Relaxed structures from a DFT study of CH adsorbed on Al/Ir-terminated IrAl(110)

They can include metastable forms and reference structures, such as a clean host or a free molecule. Learned potentials proposed many of the starting structures, and made any amorphous part.

A slab (Al32CHIr32), relaxed in rev-vdW-DF2 with the first 32 atoms held:
66
Lattice="10.4141 0 0 -3.4714 9.8185 0 0 0 22.5" pbc="T T F"
Ir 0.868 1.227 6
Al 3.471 1.227 6
Ir 6.075 1.227 6
Al 8.678 1.227 6
Al 0 3.682 6
Ir 2.603 3.682 6
Al 5.207 3.682 6
Ir 7.81 3.682 6
Ir -0.868 6.136 6
Al 1.736 6.136 6
Ir 4.339 6.136 6
Al 6.943 6.136 6
Al -1.736 8.591 6
Ir 0.868 8.591 6
Al 3.471 8.591 6
Ir 6.075 8.591 6
Al 0 0 8.126
Ir 2.603 0 8.126
Al 5.207 0 8.126
Ir 7.81 0 8.126
Ir -0.868 2.455 8.126
Al 1.736 2.455 8.126
Ir 4.339 2.455 8.126
Al 6.943 2.455 8.126
Al -1.736 4.909 8.126
Ir 0.868 4.909 8.126
Al 3.471 4.909 8.126
Ir 6.075 4.909 8.126
Ir -2.603 7.364 8.126
Al 0 7.364 8.126
Ir 2.603 7.364 8.126
Al 5.207 7.364 8.126
Ir 0.873 1.235 10.202
Ir 6.113 1.2 10.227
Ir 2.604 3.682 10.206
Ir 7.811 3.682 10.202
Ir 4.334 6.129 10.202
Ir -0.906 6.163 10.227
Ir 0.868 8.591 10.202
Ir 6.075 8.591 10.164
Al 3.489 1.235 10.255
Al 8.694 1.226 10.293
Al 0.002 3.701 10.255
Al 5.205 3.662 10.255
Al 1.718 6.128 10.255
Al 6.927 6.138 10.293
Al -1.742 8.606 10.293
Al 3.478 8.576 10.293
Ir 2.666 0.043 12.269
Ir 4.372 2.432 12.275
Ir -0.848 2.527 12.269
Ir 6.055 4.836 12.269
Ir 0.836 4.932 12.275
Ir 2.541 7.321 12.269
Ir 7.703 7.44 12.3
Ir 4.448 9.742 12.302
Al 6.976 2.395 12.502
Al 1.779 2.515 12.541
Al 3.429 4.849 12.542
Al 8.646 4.969 12.502
Al -0.067 7.375 12.501
Al 1.803 9.807 12.502
Al 0.178 0.251 12.579
Al 5.03 7.113 12.576
C 6.075 8.591 13.38
H 6.074 8.588 14.481

A slab (Al32CHIr32), relaxed in rev-vdW-DF2 with the first 32 atoms held:
66
Lattice="10.4141 0 0 -3.4714 9.8185 0 0 0 22.5" pbc="T T F"
Ir 0.868 1.227 6
Al 3.471 1.227 6
Ir 6.075 1.227 6
Al 8.678 1.227 6
Al 0 3.682 6
Ir 2.603 3.682 6
Al 5.207 3.682 6
Ir 7.81 3.682 6
Ir -0.868 6.136 6
Al 1.736 6.136 6
Ir 4.339 6.136 6
Al 6.943 6.136 6
Al -1.736 8.591 6
Ir 0.868 8.591 6
Al 3.471 8.591 6
Ir 6.075 8.591 6
Al 0 0 8.126
Ir 2.603 0 8.126
Al 5.207 0 8.126
Ir 7.81 0 8.126
Ir -0.868 2.455 8.126
Al 1.736 2.455 8.126
Ir 4.339 2.455 8.126
Al 6.943 2.455 8.126
Al -1.736 4.909 8.126
Ir 0.868 4.909 8.126
Al 3.471 4.909 8.126
Ir 6.075 4.909 8.126
Ir -2.603 7.364 8.126
Al 0 7.364 8.126
Ir 2.603 7.364 8.126
Al 5.207 7.364 8.126
Ir 0.837 1.239 10.221
Ir 6.078 1.223 10.202
Ir 2.582 3.707 10.221
Ir 7.832 3.656 10.221
Ir -0.836 6.124 10.221
Ir 4.336 6.14 10.202
Ir 0.873 8.589 10.202
Ir 6.07 8.593 10.202
Al 3.473 1.226 10.276
Al 8.665 1.208 10.251
Al 0 3.682 10.284
Al 5.207 3.682 10.259
Al 6.942 6.137 10.276
Al 1.749 6.155 10.251
Al -1.736 8.591 10.259
Al 3.472 8.591 10.281
Ir 7.831 0.028 12.283
Ir 4.366 2.468 12.273
Ir 6.048 4.896 12.273
Ir 2.584 7.335 12.283
Ir -2.6 7.393 12.273
Ir -0.872 9.789 12.273
Ir -0.82 2.523 12.421
Ir 0.819 4.841 12.421
Al 0.008 0.014 12.546
Al 5.202 0.003 12.501
Al 1.844 2.378 12.479
Al 6.955 2.467 12.546
Al 3.46 4.897 12.545
Al 8.57 4.985 12.479
Al -0.008 7.348 12.546
Al 5.212 7.36 12.501
C 0.01 3.675 13.78
H 0.014 3.672 14.879
